Relaxed structures from a DFT study of C on N's site at the coherent twin boundary on (111) in BN (F-43m)

They can include metastable forms and reference structures, such as a clean host or a free molecule. Learned potentials proposed many of the starting structures, and made any amorphous part.

A guest at one site (B192CN191, charge -1), relaxed in r2SCAN:
384
Lattice="7.6573 -4.4209 0 0 8.8419 0 0 0 33.382" pbc="T T T"
N 3.828 -2.21 1.549
N 6.381 -2.21 1.549
N 0 0 1.549
N 2.552 0 1.549
N 5.105 0 1.549
N 1.276 2.211 1.549
N 3.828 2.211 1.549
N 6.381 2.211 1.549
N 0 4.421 1.549
N 2.552 4.421 1.549
N 5.105 4.421 1.549
N 1.276 6.632 1.549
B 5.105 -2.947 2.072
B 1.276 -0.737 2.072
B 3.828 -0.737 2.072
B 6.381 -0.737 2.072
B 0 1.474 2.072
B 2.552 1.474 2.072
B 5.105 1.474 2.072
B 1.276 3.684 2.072
B 3.828 3.684 2.072
B 6.381 3.684 2.072
B 0 5.895 2.072
B 2.552 5.895 2.072
N 5.105 -2.947 3.631
N 1.276 -0.737 3.631
N 3.828 -0.737 3.631
N 6.381 -0.737 3.631
N 0 1.474 3.631
N 2.552 1.474 3.631
N 5.105 1.474 3.631
N 1.276 3.684 3.631
N 3.828 3.684 3.631
N 6.381 3.684 3.631
N 0 5.895 3.631
N 2.552 5.895 3.631
B 6.381 -3.684 4.155
B 2.552 -1.474 4.155
B 5.105 -1.474 4.155
B 1.276 0.737 4.155
B 3.828 0.737 4.155
B 6.381 0.737 4.155
B 0 2.947 4.155
B 2.552 2.947 4.155
B 5.105 2.947 4.155
B 1.276 5.158 4.155
B 3.828 5.158 4.155
B 0 7.368 4.155
N 6.381 -3.684 5.712
N 2.552 -1.474 5.712
N 5.105 -1.474 5.712
N 1.276 0.737 5.712
N 3.828 0.737 5.712
N 6.381 0.737 5.712
N 0 2.947 5.712
N 2.552 2.947 5.712
N 5.105 2.947 5.712
N 1.276 5.158 5.712
N 3.828 5.158 5.712
N 0 7.368 5.712
B 3.828 -2.21 6.238
B 6.381 -2.21 6.238
B 0 0 6.238
B 2.552 0 6.239
B 5.105 0 6.238
B 1.276 2.211 6.239
B 3.828 2.211 6.239
B 6.381 2.21 6.238
B 0 4.421 6.238
B 2.552 4.421 6.238
B 5.105 4.421 6.238
B 1.276 6.632 6.238
N 3.829 -2.21 7.793
N 6.381 -2.211 7.793
N 0 0 7.793
N 2.552 0 7.793
N 5.105 0 7.793
N 1.276 2.211 7.793
N 3.828 2.211 7.793
N 6.381 2.21 7.793
N 0 4.421 7.793
N 2.552 4.421 7.793
N 5.104 4.421 7.793
N 1.276 6.632 7.793
B 5.105 -2.947 8.325
B 1.276 -0.737 8.325
B 3.829 -0.737 8.325
B 6.381 -0.737 8.325
B 0 1.474 8.325
B 2.552 1.474 8.326
B 5.105 1.474 8.325
B 1.276 3.684 8.325
B 3.828 3.684 8.325
B 6.38 3.684 8.325
B 0 5.895 8.325
B 2.552 5.895 8.325
N 5.105 -2.947 9.891
N 1.276 -0.737 9.89
N 3.829 -0.737 9.89
N 6.382 -0.737 9.89
N 0 1.473 9.89
N 2.552 1.474 9.891
N 5.105 1.473 9.89
N 1.276 3.685 9.89
N 3.828 3.685 9.89
N 6.38 3.684 9.89
N 0 5.895 9.891
N 2.552 5.896 9.89
B 3.829 -2.209 10.423
B 6.382 -2.211 10.423
B 2.552 0 10.424
B 5.106 -0.001 10.422
B 1.276 2.211 10.424
B 3.828 2.211 10.424
B 6.38 2.21 10.423
B 0.001 4.421 10.423
B 2.552 4.423 10.422
B 5.104 4.421 10.423
B 7.655 4.42 10.422
B 1.276 6.633 10.423
N 3.829 -2.209 11.974
N 6.382 -2.211 11.974
N 2.552 -0.001 11.972
N 5.109 -0.002 11.969
N 1.275 2.211 11.972
N 3.829 2.211 11.972
N 6.38 2.209 11.974
N 0.001 4.421 11.974
N 2.552 4.426 11.969
N 5.103 4.421 11.974
N 7.653 4.419 11.969
N 1.275 6.633 11.974
B 2.552 -1.47 12.505
B 5.107 -1.474 12.503
B 1.272 0.735 12.505
B 3.832 0.735 12.505
B 6.382 0.735 12.503
B 0.002 2.946 12.505
B 5.102 2.946 12.505
B 7.655 2.947 12.503
B 2.552 2.952 12.505
B 1.277 5.16 12.503
B 3.827 5.16 12.503
B 6.38 5.156 12.503
N 1.265 0.731 14.041
N 3.839 0.731 14.041
N 2.552 2.96 14.041
N 2.552 -1.471 14.058
N 5.108 -1.475 14.055
N 6.384 0.735 14.055
N 0.002 2.946 14.058
N 5.103 2.946 14.058
N 7.653 2.945 14.055
N 1.276 5.162 14.055
N 3.828 5.162 14.055
N 6.377 5.156 14.055
B 5.105 -2.947 14.582
B 1.274 -0.731 14.586
B 3.83 -0.731 14.586
B 6.384 -0.739 14.583
B 0.004 1.469 14.586
B 2.552 1.474 14.594
B 5.101 1.469 14.586
B 1.282 3.683 14.586
B 3.822 3.683 14.586
B 6.377 3.682 14.583
B 0 5.895 14.582
B 2.552 5.899 14.583
N 5.105 -2.947 16.143
N 7.638 -2.948 16.143
N 3.839 -0.753 16.143
N 6.383 -0.738 16.142
C 2.552 1.474 16.144
N 5.124 1.473 16.143
N 1.267 3.701 16.143
N 3.837 3.701 16.143
N 6.379 3.683 16.142
N 0 5.895 16.143
N 2.552 5.897 16.142
N 1.266 8.089 16.143
B 3.831 -2.208 16.658
B 6.381 -2.214 16.658
B 0.002 0.002 16.657
B 2.552 0.011 16.658
B 5.102 0.002 16.657
B 1.286 2.205 16.658
B 3.819 2.205 16.658
B 6.381 2.207 16.658
B 0.003 4.423 16.658
B 2.552 4.418 16.657
B 5.102 4.423 16.658
B 1.273 6.634 16.658
N 6.379 -2.21 18.232
N 0 0 18.231
N 2.552 -0.011 18.249
N 5.104 0 18.231
N 7.656 0.001 18.232
N 1.266 2.216 18.249
N 3.838 2.216 18.249
N 6.382 2.211 18.232
N 2.552 4.421 18.231
N 5.106 4.422 18.232
N 1.276 6.63 18.232
N 3.829 6.63 18.232
B 6.382 -3.684 18.743
B 2.552 -1.47 18.749
B 5.104 -1.473 18.743
B 1.281 0.74 18.743
B 3.824 0.74 18.743
B 6.38 0.737 18.743
B 0.003 2.946 18.749
B 2.552 2.942 18.743
B 5.102 2.946 18.749
B 1.276 5.157 18.743
B 3.828 5.157 18.743
B 0 7.369 18.743
N 6.381 -3.684 20.321
N 5.104 -1.473 20.321
N 7.654 -1.472 20.326
N 1.275 0.736 20.325
N 3.829 0.736 20.325
N 6.38 0.737 20.321
N 2.552 2.948 20.325
N 5.108 2.949 20.326
N 1.276 5.157 20.321
N 3.829 5.157 20.321
N 0 7.369 20.321
N 2.552 7.365 20.326
B 5.105 -2.947 20.832
B 1.277 -0.736 20.834
B 3.828 -0.736 20.834
B 6.38 -0.736 20.834
B 0 1.474 20.834
B 2.552 1.474 20.833
B 5.104 1.474 20.834
B 1.276 3.684 20.834
B 3.828 3.684 20.834
B 6.382 3.685 20.834
B 0 5.895 20.832
B 2.552 5.894 20.834
N 5.105 -2.947 22.408
N 1.276 -0.737 22.409
N 3.829 -0.737 22.409
N 6.38 -0.736 22.409
N -0.001 1.474 22.409
N 2.552 1.474 22.41
N 5.105 1.474 22.409
N 1.276 3.685 22.409
N 3.829 3.685 22.409
N 6.382 3.685 22.409
N 0 5.895 22.408
N 2.552 5.894 22.409
B 3.828 -2.211 22.921
B 6.381 -2.21 22.921
B 0 0 22.921
B 2.552 0 22.921
B 5.104 0 22.921
B 1.276 2.211 22.921
B 3.828 2.211 22.921
B 6.381 2.211 22.921
B 0 4.421 22.921
B 2.552 4.421 22.921
B 5.105 4.421 22.921
B 1.276 6.631 22.921
N 3.828 -2.211 24.494
N 6.381 -2.21 24.494
N 0 0 24.494
N 2.552 0 24.494
N 5.104 0 24.494
N 1.276 2.211 24.494
N 3.829 2.211 24.494
N 6.381 2.211 24.494
N 0 4.421 24.494
N 2.552 4.421 24.494
N 5.105 4.421 24.494
N 1.276 6.631 24.494
B 6.381 -3.684 25.012
B 2.552 -1.474 25.012
B 5.105 -1.474 25.012
B 1.276 0.737 25.012
B 3.828 0.737 25.012
B 6.381 0.737 25.012
B 0 2.947 25.012
B 2.552 2.947 25.012
B 5.105 2.947 25.012
B 1.276 5.158 25.012
B 3.828 5.158 25.012
B 0 7.368 25.012
N 6.381 -3.684 26.596
N 2.552 -1.474 26.596
N 5.105 -1.474 26.596
N 1.276 0.737 26.596
N 3.828 0.737 26.596
N 6.381 0.737 26.596
N 0 2.947 26.596
N 2.552 2.947 26.596
N 5.105 2.947 26.596
N 1.276 5.158 26.596
N 3.828 5.158 26.596
N 0 7.368 26.596
B 3.828 -2.21 27.114
B 6.381 -2.21 27.114
B 0 0 27.114
B 2.552 0 27.114
B 5.105 0 27.114
B 1.276 2.211 27.114
B 3.828 2.211 27.114
B 6.381 2.211 27.114
B 0 4.421 27.114
B 2.552 4.421 27.114
B 5.105 4.421 27.114
B 1.276 6.631 27.114
N 3.828 -2.21 28.681
N 6.381 -2.21 28.681
N 0 0 28.681
N 2.552 0 28.681
N 5.105 0 28.681
N 1.276 2.211 28.681
N 3.828 2.211 28.681
N 6.381 2.211 28.681
N 0 4.421 28.681
N 2.552 4.421 28.681
N 5.105 4.421 28.681
N 1.276 6.631 28.681
B 5.105 -2.947 29.199
B 1.276 -0.737 29.199
B 3.828 -0.737 29.199
B 6.381 -0.737 29.199
B 0 1.474 29.199
B 2.552 1.474 29.199
B 5.105 1.474 29.199
B 1.276 3.684 29.199
B 3.828 3.684 29.199
B 6.381 3.684 29.199
B 0 5.895 29.199
B 2.552 5.895 29.199
N 5.105 -2.947 30.765
N 1.276 -0.737 30.765
N 3.828 -0.737 30.765
N 6.381 -0.737 30.765
N 0 1.474 30.765
N 2.552 1.474 30.765
N 5.105 1.474 30.765
N 1.276 3.684 30.765
N 3.828 3.684 30.765
N 6.381 3.684 30.765
N 0 5.895 30.765
N 2.552 5.895 30.765
B 6.381 -3.684 31.285
B 2.552 -1.474 31.285
B 5.105 -1.474 31.285
B 1.276 0.737 31.285
B 3.828 0.737 31.285
B 6.381 0.737 31.285
B 0 2.947 31.285
B 2.552 2.947 31.285
B 5.105 2.947 31.285
B 1.276 5.158 31.285
B 3.828 5.158 31.285
B 0 7.368 31.285
N 6.381 -3.684 32.848
N 2.552 -1.474 32.848
N 5.105 -1.474 32.848
N 1.276 0.737 32.848
N 3.828 0.737 32.848
N 6.381 0.737 32.848
N 0 2.947 32.848
N 2.552 2.947 32.848
N 5.105 2.947 32.848
N 1.276 5.158 32.848
N 3.828 5.158 32.848
N 0 7.368 32.848
B 3.828 -2.21 33.369
B 6.381 -2.21 33.369
B 0 0 33.369
B 2.552 0 33.369
B 5.105 0 33.369
B 1.276 2.211 33.369
B 3.828 2.211 33.369
B 6.381 2.211 33.369
B 0 4.421 33.369
B 2.552 4.421 33.369
B 5.105 4.421 33.369
B 1.276 6.632 33.369

A guest at one site (B192CN191, charge -1), relaxed in r2SCAN:
384
Lattice="7.6573 -4.4209 0 0 8.8419 0 0 0 33.382" pbc="T T T"
N 3.827 -2.209 1.536
N 6.371 -2.194 1.537
C 0 0 1.538
N 2.572 0.001 1.537
N 5.105 0 1.537
N 1.287 2.227 1.537
N 3.831 2.212 1.536
N 6.372 2.193 1.537
N 0 4.419 1.536
N 2.553 4.421 1.537
N 5.086 4.422 1.537
N 1.285 6.614 1.537
B 5.108 -2.948 2.051
B 1.267 -0.731 2.052
B 3.829 -0.733 2.052
B 6.379 -0.739 2.052
B 0 1.463 2.052
B 2.55 1.472 2.051
B 5.108 1.472 2.052
B 1.279 3.682 2.052
B 3.829 3.688 2.052
B 6.391 3.69 2.052
B 0 5.898 2.051
B 2.55 5.893 2.052
N 5.105 -2.947 3.625
N 1.286 -0.742 3.643
N 3.83 -0.737 3.626
N 6.381 -0.735 3.626
N 0 1.485 3.643
N 2.553 1.474 3.625
N 5.104 1.473 3.626
N 1.277 3.686 3.626
N 3.828 3.684 3.626
N 6.372 3.679 3.643
N 0 5.895 3.625
N 2.554 5.894 3.626
B 6.386 -3.687 4.137
B 2.55 -1.472 4.143
B 5.106 -1.474 4.137
B 1.272 0.734 4.137
B 3.828 0.737 4.137
B 6.382 0.738 4.137
B 0 2.944 4.143
B 2.552 2.947 4.137
B 5.108 2.949 4.143
B 1.276 5.159 4.137
B 3.83 5.158 4.137
B 0 7.374 4.137
N 6.381 -3.683 5.719
N 2.556 -1.475 5.72
N 5.106 -1.474 5.714
N 1.277 0.738 5.719
N 3.828 0.737 5.714
N 6.381 0.738 5.715
N 2.552 2.947 5.715
N 5.102 2.946 5.72
N 0 2.951 5.72
N 1.277 5.159 5.715
N 3.829 5.158 5.715
N 0 7.367 5.719
B 3.83 -2.211 6.227
B 6.382 -2.211 6.227
B 0 0 6.227
B 2.552 0 6.227
B 5.105 0 6.225
B 1.276 2.21 6.227
B 3.828 2.21 6.227
B 6.381 2.211 6.227
B 0 4.422 6.227
B 2.553 4.421 6.225
B 5.106 4.421 6.227
B 1.277 6.632 6.227
N 3.83 -2.211 7.802
N 6.381 -2.21 7.803
N 0 0 7.803
N 2.553 0 7.803
N 5.105 0 7.801
N 1.277 2.211 7.803
N 3.828 2.21 7.802
N 6.381 2.21 7.803
N 0 4.422 7.802
N 2.553 4.421 7.801
N 5.105 4.421 7.803
N 1.277 6.631 7.803
B 5.105 -2.947 8.319
B 1.277 -0.737 8.319
B 3.829 -0.737 8.319
B 6.381 -0.736 8.319
B 0 1.474 8.319
B 2.552 1.474 8.319
B 5.105 1.474 8.319
B 1.276 3.685 8.319
B 3.829 3.684 8.319
B 6.381 3.684 8.319
B 0 5.895 8.319
B 2.553 5.895 8.319
N 5.105 -2.947 9.905
N 1.277 -0.737 9.905
N 3.829 -0.737 9.904
N 6.381 -0.736 9.904
N 0 1.474 9.905
N 2.553 1.474 9.905
N 5.105 1.474 9.904
N 1.277 3.685 9.904
N 3.829 3.684 9.904
N 6.381 3.684 9.905
N 0 5.895 9.905
N 2.553 5.895 9.904
B 3.829 -2.21 10.421
B 6.381 -2.21 10.421
B 0 0 10.421
B 2.553 0 10.421
B 5.105 0 10.421
B 1.276 2.211 10.421
B 3.829 2.211 10.421
B 6.381 2.211 10.421
B 0 4.421 10.421
B 2.553 4.421 10.421
B 5.105 4.421 10.421
B 1.277 6.632 10.421
N 3.829 -2.21 11.991
N 6.381 -2.21 11.991
N 0 0 11.991
N 2.553 0 11.991
N 5.105 0 11.991
N 1.276 2.211 11.991
N 3.829 2.211 11.991
N 6.381 2.211 11.991
N 0 4.421 11.991
N 2.553 4.421 11.991
N 5.105 4.421 11.991
N 1.277 6.632 11.991
B 6.381 -3.684 12.507
B 2.553 -1.473 12.507
B 5.105 -1.473 12.507
B 1.276 0.737 12.507
B 3.829 0.737 12.507
B 6.381 0.737 12.507
B 0 2.948 12.507
B 2.553 2.948 12.507
B 5.105 2.947 12.507
B 1.277 5.158 12.507
B 3.829 5.158 12.507
B 0 7.368 12.507
N 6.381 -3.684 14.075
N 2.553 -1.473 14.075
N 5.105 -1.473 14.075
N 1.276 0.737 14.075
N 3.829 0.737 14.075
N 6.381 0.737 14.075
N 0 2.947 14.075
N 2.553 2.947 14.075
N 5.105 2.947 14.075
N 1.276 5.158 14.075
N 3.829 5.158 14.075
N 0 7.368 14.075
B 5.105 -2.947 14.593
B 1.276 -0.737 14.593
B 3.829 -0.737 14.593
B 6.381 -0.737 14.593
B 0 1.474 14.593
B 2.553 1.474 14.593
B 5.105 1.474 14.593
B 1.276 3.684 14.593
B 3.829 3.684 14.593
B 6.381 3.684 14.593
B 0 5.895 14.593
B 2.553 5.895 14.593
N 5.105 -2.947 16.159
N 1.276 -0.737 16.159
N 3.829 -0.737 16.159
N 6.381 -0.737 16.159
N 0 1.474 16.159
N 2.553 1.474 16.159
N 5.105 1.474 16.159
N 1.276 3.684 16.159
N 3.829 3.684 16.159
N 6.381 3.684 16.159
N 0 5.895 16.159
N 2.553 5.895 16.159
B 3.829 -2.21 16.678
B 6.381 -2.21 16.678
B 0 0 16.678
B 2.553 0 16.678
B 5.105 0 16.678
B 1.276 2.211 16.678
B 3.829 2.211 16.678
B 6.381 2.211 16.678
B 0 4.421 16.678
B 2.553 4.421 16.678
B 5.105 4.421 16.678
B 1.276 6.632 16.678
N 3.829 -2.21 18.242
N 6.381 -2.21 18.242
N 0 0 18.242
N 2.553 0 18.242
N 5.105 0 18.242
N 1.276 2.211 18.242
N 3.829 2.211 18.242
N 6.381 2.211 18.242
N 0 4.421 18.242
N 2.553 4.421 18.242
N 5.105 4.421 18.242
N 1.276 6.632 18.242
B 6.381 -3.684 18.763
B 2.553 -1.473 18.763
B 5.105 -1.473 18.763
B 1.276 0.737 18.763
B 3.829 0.737 18.763
B 6.381 0.737 18.763
B 0 2.947 18.763
B 2.553 2.947 18.763
B 5.105 2.947 18.763
B 1.276 5.158 18.763
B 3.829 5.158 18.763
B 0 7.368 18.763
N 6.381 -3.684 20.325
N 2.553 -1.473 20.325
N 5.105 -1.473 20.325
N 1.276 0.737 20.325
N 3.829 0.737 20.325
N 6.381 0.737 20.325
N 0 2.947 20.325
N 2.553 2.947 20.325
N 5.105 2.947 20.325
N 1.276 5.158 20.325
N 3.829 5.158 20.325
N 0 7.368 20.325
B 5.105 -2.947 20.847
B 1.276 -0.737 20.847
B 3.829 -0.737 20.847
B 6.381 -0.737 20.847
B 0 1.474 20.847
B 2.553 1.474 20.847
B 5.105 1.474 20.847
B 1.276 3.684 20.847
B 3.829 3.684 20.847
B 6.381 3.684 20.847
B 0 5.895 20.847
B 2.553 5.895 20.847
N 5.105 -2.947 22.407
N 1.276 -0.737 22.407
N 3.829 -0.737 22.407
N 6.381 -0.737 22.407
N 0 1.474 22.407
N 2.553 1.474 22.407
N 5.105 1.474 22.407
N 1.276 3.684 22.407
N 3.829 3.684 22.407
N 6.381 3.684 22.407
N 0 5.895 22.407
N 2.553 5.895 22.407
B 3.829 -2.21 22.931
B 6.381 -2.21 22.931
B 0 0 22.931
B 2.553 0 22.931
B 5.105 0 22.931
B 1.276 2.211 22.931
B 3.829 2.211 22.931
B 6.381 2.211 22.931
B 0 4.421 22.931
B 2.553 4.421 22.931
B 5.105 4.421 22.931
B 1.276 6.632 22.931
N 3.829 -2.21 24.488
N 6.381 -2.21 24.488
N 0 0 24.488
N 2.553 0 24.488
N 5.105 0 24.488
N 1.277 2.211 24.488
N 3.829 2.211 24.488
N 6.381 2.211 24.488
N 0 4.421 24.488
N 2.553 4.421 24.488
N 5.105 4.421 24.488
N 1.276 6.632 24.488
B 6.381 -3.684 25.018
B 2.553 -1.473 25.018
B 5.105 -1.473 25.018
B 1.276 0.737 25.018
B 3.829 0.737 25.018
B 6.381 0.737 25.018
B 0 2.947 25.018
B 2.553 2.948 25.018
B 5.105 2.948 25.018
B 1.276 5.158 25.018
B 3.829 5.158 25.018
B 0 7.368 25.018
N 6.381 -3.684 26.586
N 2.552 -1.473 26.585
N 5.105 -1.473 26.586
N 1.276 0.737 26.586
N 3.829 0.737 26.586
N 6.381 0.737 26.586
N 0 2.947 26.585
N 2.553 2.948 26.586
N 5.105 2.948 26.585
N 1.276 5.158 26.586
N 3.829 5.158 26.586
N 0 7.368 26.586
B 3.828 -2.21 27.116
B 6.381 -2.21 27.116
B 0 0 27.117
B 2.553 0 27.116
B 5.105 0 27.117
B 1.277 2.211 27.116
B 3.83 2.211 27.116
B 6.381 2.211 27.116
B 0 4.42 27.116
B 2.553 4.421 27.117
B 5.105 4.421 27.116
B 1.276 6.632 27.116
N 3.828 -2.21 28.667
N 6.381 -2.21 28.668
N 0 0 28.669
N 2.553 0.001 28.668
N 5.105 0 28.669
N 1.277 2.211 28.668
N 3.83 2.211 28.667
N 6.382 2.21 28.668
N 0 4.42 28.667
N 2.553 4.421 28.669
N 5.105 4.422 28.668
N 1.276 6.631 28.668
B 5.103 -2.946 29.197
B 1.276 -0.737 29.199
B 3.828 -0.736 29.198
B 6.381 -0.738 29.198
B 0 1.474 29.199
B 2.554 1.475 29.197
B 5.106 1.474 29.198
B 1.277 3.683 29.198
B 3.83 3.685 29.198
B 6.381 3.684 29.199
B 0 5.893 29.197
B 2.552 5.895 29.198
N 5.101 -2.945 30.745
N 1.277 -0.737 30.748
N 3.828 -0.735 30.75
N 6.381 -0.738 30.75
N 0 1.475 30.748
N 2.557 1.476 30.745
N 5.107 1.474 30.75
N 1.277 3.683 30.75
N 3.83 3.685 30.75
N 6.381 3.684 30.748
N 0 5.89 30.745
N 2.551 5.895 30.75
B 6.377 -3.682 31.281
B 2.55 -1.472 31.281
B 5.103 -1.473 31.279
B 1.281 0.739 31.281
B 3.83 0.739 31.279
B 6.382 0.735 31.279
B 0 2.944 31.281
B 2.555 2.948 31.279
B 5.108 2.949 31.281
B 1.276 5.156 31.279
B 3.828 5.16 31.279
B 0 7.364 31.281
N 6.37 -3.678 32.817
N 2.551 -1.472 32.834
N 5.102 -1.471 32.831
N 1.287 0.743 32.817
N 3.832 0.739 32.831
N 6.381 0.733 32.831
N 0 2.945 32.834
N 2.556 2.949 32.831
N 5.107 2.949 32.834
N 1.276 5.154 32.831
N 3.825 5.16 32.831
N 0 7.356 32.817
B 3.826 -2.208 33.359
B 6.379 -2.216 33.362
B 0 0 33.37
B 2.549 0.005 33.362
B 5.105 0 33.358
B 1.279 2.205 33.362
B 3.832 2.213 33.359
B 6.387 2.212 33.362
B 0 4.417 33.359
B 2.553 4.421 33.358
B 5.109 4.426 33.362
B 1.271 6.633 33.362
